Relaxed point defects in ZrAl4 (Imma)

Each is one defect in a periodic cell, named by the atoms that it adds and removes. Nearby atoms may have rearranged, and its site needn't be the most stable one. Unless it was free, the lattice is the bulk crystal's, which may come from another functional.

One interstitial H atom (Al16HZr4), relaxed in r2SCAN with the lattice free:
21
Lattice="4.39 5.7639 0 4.374 -5.7517 0 -10.9349 14.3793 -6.8141" pbc="T T T"
Al -6.565 8.638 -6.803
Al -6.562 11.484 -6.803
Al -6.558 14.344 -6.796
Al -6.553 17.293 -6.796
Zr -4.338 10.059 -5.464
Zr -4.399 15.827 -5.464
Al -4.377 7.185 -5.257
Al -4.369 12.943 -5.273
Al -2.193 5.804 -4.105
Al -2.185 8.541 -4.091
Al -2.178 11.593 -4.091
Al -2.17 14.331 -4.105
Al -0.003 0.081 -2.704
Al -0.002 2.786 -2.704
Al -0.002 5.598 -2.747
Al 0.013 8.785 -2.747
H 0.005 7.191 -2.064
Al 2.157 1.433 -1.552
Al 2.228 7.198 -1.552
Zr 2.192 4.315 -1.353
Zr 2.184 -1.442 -1.349
